Relaxed structures: I4/mmm Ca4Bi2O(001) on Fd-3m Ge(111)

3 cells of Ca4Bi2O(001) on 5 of Ge(111), with [1-10] along [1-21]; the film is strained by +3.8% and −0.1% in the plane and −0.7% along its normal. The learned potential PET-MAD placed the film on the substrate, for up to three pairs of terminations. DFT then relaxed up to 6 Å on each side of the interface, with the rest of the substrate held and the rest of the film rigid, and the same atoms of each slab alone.

The strained slab of I4/mmm Ca4Bi2O(001) alone (18 Bi, 36 Ca and 9 O atoms), relaxed in r2SCAN+rVV10:
63
Lattice="0 6.9296 0 -10.002 -3.4648 0 0 0 34.56" pbc="T T F"
Ca -5.353 -0.977 6.604
Ca -8.687 2.488 6.604
Ca -2.019 2.488 6.604
Bi -8.687 -0.976 6.766
Bi -5.353 2.488 6.766
Bi -2.019 5.953 6.766
O -5.353 -0.976 9.047
O -8.687 2.489 9.047
O -2.019 2.489 9.047
Ca -7.02 0.756 9.095
Ca -3.686 0.756 9.094
Ca -0.352 0.756 9.095
Ca -7.02 4.221 9.094
Ca -3.686 4.221 9.095
Ca -0.352 4.221 9.094
Bi -8.686 -0.975 11.398
Bi -5.352 2.49 11.398
Bi -2.018 5.954 11.398
Ca -5.354 -0.977 11.754
Ca -8.688 2.488 11.754
Ca -2.02 2.488 11.754
Ca -8.69 -0.975 14.628
Ca -5.356 2.49 14.628
Ca -2.022 5.954 14.628
Bi -5.356 -0.975 14.984
Bi -8.69 2.49 14.984
Bi -2.022 2.49 14.984
O -8.689 -0.974 17.279
Ca -7.021 0.756 17.28
Ca -3.687 0.757 17.278
Ca -0.353 0.756 17.28
O -5.355 2.491 17.279
Ca -7.021 4.222 17.278
Ca -3.687 4.221 17.28
Ca -0.353 4.222 17.278
O -2.021 5.955 17.279
Bi -5.352 -0.975 19.575
Bi -8.686 2.49 19.575
Bi -2.018 2.49 19.575
Ca -8.688 -0.977 19.93
Ca -5.354 2.488 19.93
Ca -2.02 5.952 19.93
Ca -5.356 -0.975 22.805
Ca -8.69 2.489 22.805
Ca -2.022 2.489 22.805
Bi -8.69 -0.975 23.161
Bi -5.356 2.49 23.161
Bi -2.022 5.955 23.161
O -5.356 -0.976 25.514
Ca -7.023 0.755 25.455
Ca -3.689 0.755 25.455
Ca -0.355 0.755 25.455
O -8.69 2.489 25.514
O -2.022 2.489 25.514
Ca -7.023 4.22 25.455
Ca -3.689 4.22 25.455
Ca -0.355 4.22 25.455
Bi -8.69 -0.975 27.814
Bi -5.356 2.489 27.814
Bi -2.022 5.954 27.814
Ca -5.353 -0.977 27.941
Ca -8.687 2.487 27.941
Ca -2.019 2.487 27.941
